Relaxed structures from a DFT study of one CO2 molecule in amorphous SiO2

They can include metastable forms, forms that only their symmetry keeps from distorting, and reference structures, such as a clean host or a free molecule. Many lattices were held, and may come from another functional. Learned potentials proposed many of the starting structures, and made any amorphous part.

A cell of the film with one added CO2 (1 C, 74 O and 36 Si atoms), relaxed in r2SCAN+rVV10:
111
Lattice="11.881 -0.0598 -0.2969 -0.0683 11.3876 -0.4657 -0.3172 -0.477 11.2424" pbc="T T T"
O 8.589 9.475 -0.256
O 5.231 3.529 -0.106
Si 10.949 4.739 -0.076
Si 7.273 6.018 -0.064
O 3.971 8.502 -0.141
Si 0.904 2.726 0.189
C 4.855 9.183 0.199
O 5.735 9.872 0.544
O 2.041 3.859 0.597
O 8.204 7.116 0.642
O 8.544 0.61 0.922
O 9.823 4.198 0.963
Si 8.84 8.537 1.026
O 11.492 10.732 1.014
O 6.753 5.105 1.154
O 0.159 5.532 1.178
Si 5.902 3.745 1.342
O 10.422 8.337 1.34
O 2.168 0.165 1.404
O 0.331 2.036 1.552
Si 1.671 5.119 1.579
O 2.57 6.465 1.59
O 1.163 8.695 1.654
O 6.708 2.399 1.753
Si 11.631 9.296 1.778
Si 0.751 0.584 2.108
Si 7.857 1.331 2.181
O 8.244 9.196 2.368
Si 9.716 3.704 2.52
O 4.862 4.112 2.527
Si 2.197 7.782 2.489
O 9.083 2.228 2.761
O 3.512 8.617 2.919
O 1.671 4.606 3.095
O 7.24 0.187 3.178
O 8.715 4.795 3.162
O 11.112 3.684 3.335
Si 7.26 10.044 3.318
O 5.922 9.124 3.44
O 11.674 9.647 3.385
O 0.858 0.692 3.705
O 4.773 6.534 3.683
Si 4.993 4.941 3.919
O 1.44 7.412 3.871
Si 4.722 8.153 3.908
Si 0.615 4.246 4.26
Si 0.38 11.031 4.411
Si 8.069 4.825 4.627
O 6.474 4.883 4.553
O 7.821 10.153 4.827
O 3.973 4.182 4.915
O 1.449 3.166 5.112
O 0.343 5.528 5.22
O 1.756 10.878 5.277
O 8.42 3.47 5.408
O 8.765 6.055 5.41
Si 1.172 6.907 5.372
O 4.496 8.345 5.513
O 11.218 0.193 5.591
Si 2.932 3.297 5.772
O 3.389 1.745 6.021
O 2.6 6.628 6.1
Si 7.877 10.951 6.22
O 0.323 7.965 6.256
O 8.384 1.079 6.388
Si 8.91 2.568 6.626
O 10.538 2.553 6.6
Si 2.397 0.664 6.727
Si 3.741 7.583 6.74
Si 11.427 1.231 6.842
Si 9.297 6.157 6.927
O 6.423 10.994 6.945
O 2.78 4.072 7.166
O 9.856 7.642 7.169
O 8.955 10.253 7.198
O 1.134 1.527 7.3
O 10.542 5.157 7.316
Si 11.428 8.007 7.382
O 2.912 8.653 7.626
O 4.791 6.814 7.712
O 3.133 -0.073 7.941
O 8.046 5.802 7.88
O 8.247 3.145 7.998
O 11.414 9.508 7.96
O 10.875 0.629 8.225
Si 10.212 10.586 8.164
O 5.868 4.478 8.354
Si 3.247 10.005 8.401
Si 7.491 4.447 8.575
Si 11.525 5.397 8.607
Si 2.523 4.116 8.742
O 0.174 6.995 8.74
O 4.808 10.035 8.817
Si 5.991 -0.218 8.941
Si 4.966 5.733 8.922
O 0.95 4.482 9.01
O 5.396 1.281 9.191
O 3.071 2.699 9.327
O 3.477 5.274 9.364
O 7.153 10.869 9.443
O 2.291 10.108 9.704
O 9.741 10.691 9.698
O 10.51 5.267 9.895
Si 4.268 1.969 10.14
O 7.771 4.557 10.168
O 5.786 6.248 10.252
O 1.167 1.058 10.524
O 11.221 2.919 10.451
Si 8.329 10.52 10.466
Si 2.27 0.017 11.119
O 3.691 0.776 11.081

A cell of the film with one added CO2 (1 C, 74 O and 36 Si atoms), relaxed in r2SCAN+rVV10:
111
Lattice="11.881 -0.0598 -0.2969 -0.0683 11.3876 -0.4657 -0.3172 -0.477 11.2424" pbc="T T T"
O 8.504 9.499 -0.218
O 5.23 3.533 -0.109
Si 10.95 4.731 -0.084
Si 7.264 6.01 -0.062
Si 0.91 2.722 0.172
O 2.045 3.86 0.58
O 8.216 7.103 0.628
O 8.583 0.642 0.912
O 9.83 4.185 0.959
Si 8.833 8.528 1.025
O 4.862 10.575 1.036
O 11.482 10.749 1.012
O 6.77 5.085 1.162
O 0.161 5.528 1.166
Si 5.905 3.732 1.34
O 10.424 8.358 1.305
O 2.149 0.17 1.397
O 0.333 2.052 1.544
Si 1.676 5.121 1.565
O 2.563 6.479 1.575
O 1.167 8.713 1.659
O 6.694 2.37 1.753
Si 11.628 9.312 1.773
C 4.499 11.14 1.995
Si 0.739 0.6 2.108
Si 7.876 1.332 2.176
O 8.26 9.145 2.398
Si 9.732 3.71 2.521
O 4.863 4.101 2.523
Si 2.185 7.783 2.496
O 9.076 2.244 2.776
O 3.497 8.607 2.953
O 1.685 4.609 3.082
O 7.28 0.154 3.155
O 8.751 4.817 3.165
O 11.132 3.673 3.327
Si 7.286 10.019 3.329
O 4.23 0.325 3.42
O 5.924 9.127 3.428
O 11.669 9.66 3.382
O 0.847 0.705 3.704
O 4.786 6.525 3.678
Si 5.003 4.93 3.915
O 1.406 7.396 3.859
Si 4.732 8.142 3.908
Si 0.639 4.23 4.251
Si 0.38 11.042 4.414
O 6.49 4.869 4.532
Si 8.084 4.837 4.622
O 7.826 10.146 4.838
O 3.993 4.174 4.922
O 1.478 3.143 5.088
O 0.368 5.5 5.228
O 1.756 10.892 5.279
O 8.448 3.489 5.407
O 8.751 6.079 5.411
Si 1.174 6.893 5.368
O 4.53 8.338 5.515
O 11.217 0.197 5.6
Si 2.946 3.291 5.776
O 3.403 1.751 6.072
O 2.614 6.643 6.077
Si 7.881 10.964 6.221
O 0.315 7.941 6.253
O 8.396 1.086 6.366
Si 8.916 2.575 6.624
O 10.543 2.556 6.62
Si 2.397 0.665 6.747
Si 3.757 7.584 6.736
Si 11.426 1.229 6.857
Si 9.282 6.167 6.93
O 6.43 11.022 6.943
O 2.761 4.096 7.152
O 9.846 7.649 7.179
O 8.954 10.258 7.198
O 1.131 1.53 7.312
O 10.53 5.166 7.31
Si 11.424 8.002 7.379
O 2.929 8.648 7.626
O 4.799 6.808 7.71
O 8.033 5.799 7.88
O 11.423 9.509 7.942
O 3.108 -0.082 7.97
O 8.234 3.141 7.992
O 10.867 0.626 8.239
Si 10.213 10.575 8.164
O 5.855 4.472 8.355
Si 3.266 9.993 8.418
Si 7.478 4.442 8.573
Si 11.511 5.398 8.603
Si 2.511 4.132 8.729
O 0.164 6.996 8.745
O 4.829 10.043 8.807
Si 5.993 -0.198 8.938
Si 4.961 5.732 8.926
O 0.938 4.488 9.004
O 5.382 1.296 9.183
O 3.062 2.718 9.314
O 3.461 5.291 9.356
O 7.16 10.916 9.445
O 2.32 10.07 9.732
O 9.741 10.633 9.701
O 10.497 5.261 9.89
Si 4.255 1.986 10.13
O 7.759 4.55 10.164
O 5.764 6.232 10.268
O 11.225 2.916 10.436
O 1.156 1.038 10.514
Si 8.322 10.527 10.468
Si 2.268 0.002 11.111
O 3.664 0.806 11.073

A cell of the film with one added CO2 (1 C, 74 O and 36 Si atoms), relaxed in r2SCAN+rVV10:
111
Lattice="11.881 -0.0598 -0.2969 -0.0683 11.3876 -0.4657 -0.3172 -0.477 11.2424" pbc="T T T"
O 4.035 1.255 -0.152
O 8.445 9.533 -0.18
Si 2.63 0.465 -0.085
O 5.23 3.537 -0.091
Si 10.952 4.702 -0.076
Si 7.272 6.01 -0.092
Si 0.943 2.716 0.19
O 2.065 3.871 0.583
O 8.254 7.092 0.568
O 8.629 0.705 0.839
O 9.823 4.159 0.96
Si 8.827 8.521 1.014
O 11.506 10.78 1.02
O 6.76 5.116 1.148
O 0.151 5.509 1.179
Si 5.926 3.746 1.346
O 10.421 8.395 1.277
O 2.196 0.159 1.438
O 0.388 2.063 1.578
Si 1.672 5.119 1.573
O 2.55 6.481 1.577
O 1.149 8.711 1.641
O 6.734 2.389 1.736
Si 11.628 9.335 1.764
Si 0.788 0.607 2.134
Si 7.905 1.326 2.129
O 8.242 9.058 2.414
Si 9.72 3.692 2.527
Si 2.162 7.787 2.489
O 4.913 4.085 2.565
O 9.094 2.213 2.787
O 7.293 0.093 3.027
O 3.461 8.616 2.953
O 1.682 4.602 3.09
O 8.708 4.785 3.153
O 11.117 3.683 3.337
Si 7.262 9.992 3.278
O 5.884 9.135 3.381
O 11.671 9.67 3.378
O 4.313 0.813 3.463
O 0.872 0.71 3.732
O 4.752 6.531 3.672
O 1.37 7.394 3.845
Si 5.006 4.947 3.944
Si 4.704 8.154 3.89
C 5.112 1.352 4.122
Si 0.627 4.233 4.256
Si 0.381 11.044 4.426
Si 8.08 4.847 4.627
O 6.484 4.944 4.587
O 5.922 1.893 4.771
O 7.778 10.168 4.791
O 3.975 4.18 4.932
O 1.461 3.153 5.109
O 0.36 5.501 5.233
O 1.747 10.893 5.312
O 8.445 3.502 5.412
O 8.8 6.076 5.393
Si 1.161 6.896 5.358
O 4.525 8.355 5.503
O 11.213 0.2 5.605
Si 2.923 3.314 5.803
O 3.369 1.764 6.102
O 2.608 6.658 6.058
Si 7.874 10.965 6.182
O 8.428 1.072 6.332
O 0.302 7.933 6.253
Si 8.907 2.568 6.612
O 10.535 2.563 6.626
Si 3.752 7.595 6.722
Si 2.369 0.671 6.783
Si 11.404 1.23 6.866
Si 9.294 6.148 6.926
O 2.752 4.112 7.179
O 9.842 7.631 7.206
O 8.943 10.237 7.151
O 1.107 1.537 7.343
O 10.542 5.155 7.32
O 6.496 -0.336 7.38
Si 11.422 7.989 7.383
O 2.932 8.656 7.627
O 4.787 6.8 7.688
O 8.028 5.761 7.847
O 11.426 9.506 7.912
O 3.091 -0.07 8.002
O 8.206 3.102 7.983
Si 10.197 10.549 8.131
O 10.835 0.616 8.24
O 5.839 4.463 8.34
Si 3.271 9.994 8.43
Si 7.462 4.414 8.553
Si 11.514 5.39 8.619
Si 2.515 4.132 8.76
O 0.164 6.99 8.757
O 4.843 10.051 8.784
Si 5.998 -0.182 8.914
Si 4.959 5.732 8.91
O 0.942 4.484 9.035
O 5.391 1.31 9.18
O 3.07 2.714 9.335
O 3.468 5.296 9.373
O 7.167 10.916 9.411
O 9.736 10.557 9.671
O 2.358 10.056 9.77
O 10.494 5.234 9.899
Si 4.269 1.981 10.148
O 7.744 4.523 10.144
O 5.78 6.244 10.237
Si 8.321 10.53 10.444
O 1.203 1.026 10.549
O 11.245 2.889 10.455

A cell of the film with one added CO2 (1 C, 74 O and 36 Si atoms), relaxed in r2SCAN+rVV10:
111
Lattice="11.881 -0.0598 -0.2969 -0.0683 11.3876 -0.4657 -0.3172 -0.477 11.2424" pbc="T T T"
O 5.226 3.554 -0.167
Si 10.956 4.636 -0.17
O 4.029 1.261 -0.115
Si 2.647 0.427 -0.032
Si 7.196 6.081 -0.044
O 8.369 9.667 -0.009
Si 0.963 2.668 0.222
O 2.06 3.862 0.558
O 8.113 7.195 0.656
O 8.534 0.843 0.783
O 9.834 4.14 0.901
O 0.143 5.524 1.038
Si 8.761 8.585 1.114
O 11.483 10.791 1.116
O 6.73 5.118 1.161
Si 5.843 3.775 1.303
O 10.368 8.416 1.358
O 2.221 0.12 1.498
Si 1.648 5.135 1.51
O 2.522 6.502 1.518
O 0.446 2.044 1.639
O 6.629 2.437 1.779
O 1.136 8.759 1.817
Si 11.584 9.345 1.871
Si 7.821 1.384 2.121
Si 0.813 0.578 2.199
O 4.729 4.167 2.414
Si 9.718 3.697 2.474
Si 2.194 7.773 2.501
O 8.237 9.108 2.535
O 9.031 2.253 2.769
O 3.527 8.561 2.926
O 7.238 0.143 3.025
O 1.626 4.633 3.032
O 8.759 4.826 3.113
O 11.109 3.659 3.295
Si 7.229 10.069 3.33
O 5.883 9.169 3.475
O 11.572 9.663 3.48
O 4.847 6.508 3.749
O 0.912 0.651 3.798
Si 4.956 4.885 3.856
O 1.477 7.307 3.86
Si 4.728 8.135 3.931
Si 0.614 4.217 4.216
O 6.45 4.618 4.388
Si 8.032 4.769 4.541
Si 0.338 11.024 4.497
O 3.947 4.108 4.846
O 7.786 10.297 4.813
O 1.451 3.118 5.042
O 0.355 5.466 5.23
O 8.501 6.084 5.341
O 8.531 3.496 5.38
Si 1.19 6.844 5.357
O 1.685 10.82 5.397
O 4.461 8.336 5.53
O 11.177 0.243 5.643
Si 2.925 3.222 5.722
O 3.352 1.665 6.013
O 2.59 6.592 6.136
O 0.333 7.975 6.13
Si 7.843 11.03 6.23
O 8.374 1.159 6.47
Si 8.923 2.646 6.67
Si 2.362 0.631 6.793
O 10.546 2.571 6.752
Si 9.148 6.189 6.811
Si 3.708 7.584 6.762
Si 11.414 1.23 6.928
O 9.802 7.647 6.896
O 2.82 4.006 7.113
O 10.356 5.124 7.158
Si 11.362 7.956 7.198
O 8.902 10.273 7.183
O 1.122 1.541 7.346
O 6.444 -0.343 7.38
O 2.865 8.653 7.637
O 4.747 6.836 7.754
O 7.96 5.915 7.867
O 11.34 9.423 7.869
O 3.073 -0.077 8.039
O 8.206 3.262 7.993
Si 10.169 10.525 8.151
O 10.889 0.564 8.293
O 5.817 4.516 8.375
Si 11.422 5.263 8.399
O 0.076 6.86 8.496
Si 3.245 9.973 8.451
Si 7.44 4.552 8.579
Si 2.471 4.061 8.669
O 0.869 4.38 8.814
O 4.821 10.007 8.787
Si 5.958 -0.211 8.915
Si 4.879 5.737 8.951
O 5.346 1.276 9.173
O 3.014 2.669 9.321
O 3.372 5.252 9.319
O 7.139 10.885 9.393
O 10.484 5.06 9.73
O 9.699 10.546 9.699
O 9.718 7.653 9.777
O 2.378 10.025 9.819
Si 4.231 1.965 10.132
C 10.784 8.007 10.106
O 7.729 4.677 10.166
O 5.648 6.251 10.309
O 11.258 2.787 10.455
Si 8.273 10.585 10.473
O 1.204 0.959 10.598
O -0.034 8.434 10.697

A cell of the film with one added CO2 (1 C, 74 O and 36 Si atoms), relaxed in r2SCAN+rVV10:
111
Lattice="11.881 -0.0598 -0.2969 -0.0683 11.3876 -0.4657 -0.3172 -0.477 11.2424" pbc="T T T"
O 4.097 1.23 -0.097
O 5.326 3.489 -0.051
Si 11.022 4.673 -0.074
Si 7.316 6.069 -0.082
Si 2.692 0.443 -0.016
O 8.357 9.74 0.07
Si 1.027 2.711 0.248
O 2.139 3.877 0.629
O 8.205 7.202 0.623
O 8.604 0.906 0.846
O 9.898 4.121 0.965
O 11.572 10.808 1.04
O 6.819 5.135 1.127
Si 8.828 8.597 1.107
O 0.208 5.507 1.176
O 10.436 8.448 1.247
Si 5.977 3.782 1.391
O 2.279 0.169 1.525
Si 1.728 5.135 1.598
O 2.6 6.501 1.587
O 1.184 8.716 1.647
O 0.481 2.086 1.654
Si 11.662 9.347 1.759
O 6.783 2.477 1.933
Si 0.854 0.618 2.199
Si 7.945 1.377 2.235
Si 9.788 3.66 2.534
O 4.902 4.189 2.531
Si 2.212 7.808 2.496
O 8.329 9.045 2.569
O 9.213 2.172 2.869
O 3.516 8.632 2.958
O 7.375 0.111 3.112
O 1.728 4.645 3.124
O 8.682 4.681 3.109
O 11.163 3.744 3.372
O 5.923 9.165 3.417
O 11.689 9.65 3.379
Si 7.314 10.006 3.364
O 0.9 0.697 3.799
O 4.797 6.557 3.751
O 1.434 7.42 3.859
Si 4.743 8.184 3.929
Si 5.022 4.959 3.956
Si 0.678 4.276 4.294
Si 0.404 10.997 4.465
Si 8.097 4.755 4.596
O 6.507 4.885 4.581
O 4.024 4.141 4.932
O 7.81 10.135 4.885
O 1.497 3.178 5.138
O 0.408 5.55 5.266
O 8.903 5.975 5.278
O 1.778 10.829 5.335
O 8.436 3.434 5.444
Si 1.238 6.931 5.374
O 4.544 8.403 5.538
O 11.239 0.123 5.665
Si 2.981 3.265 5.801
O 3.402 1.701 6.061
O 2.679 6.646 6.064
O 0.448 8.014 6.281
Si 7.891 10.931 6.27
O 8.426 1.04 6.402
O 10.565 2.496 6.644
Si 8.939 2.526 6.655
Si 3.803 7.592 6.745
Si 2.416 0.621 6.783
Si 9.415 6.059 6.795
Si 11.448 1.175 6.905
O 9.948 7.564 6.971
O 6.435 11.017 6.973
O 2.859 4.036 7.201
O 1.152 1.494 7.341
O 10.63 5.08 7.285
O 8.969 10.228 7.253
Si 11.473 7.974 7.362
O 8.126 5.685 7.705
O 4.83 6.748 7.668
O 2.99 8.615 7.7
O 3.12 -0.111 8.021
O 8.284 3.077 8.045
O 11.399 9.442 8.012
O 7.072 8.295 8.214
Si 10.224 10.539 8.231
O 10.906 0.579 8.301
O 5.93 4.46 8.367
Si 3.299 9.973 8.483
Si 7.555 4.424 8.553
Si 11.572 5.345 8.598
O 0.182 6.954 8.729
Si 2.582 4.095 8.774
C 8.017 7.983 8.819
Si 5.015 5.715 8.908
O 4.859 10.057 8.875
Si 6.012 -0.191 8.966
O 1.012 4.459 9.023
O 5.406 1.304 9.19
O 3.105 2.691 9.406
O 3.535 5.26 9.384
O 8.967 7.681 9.431
O 2.386 10.042 9.825
O 9.737 10.591 9.768
O 7.261 -0.43 9.927
O 10.561 5.169 9.876
O 7.851 4.655 10.131
Si 4.317 1.96 10.197
O 5.823 6.275 10.226
O 11.331 2.855 10.484
Si 8.32 10.65 10.545
O 1.266 1.002 10.623
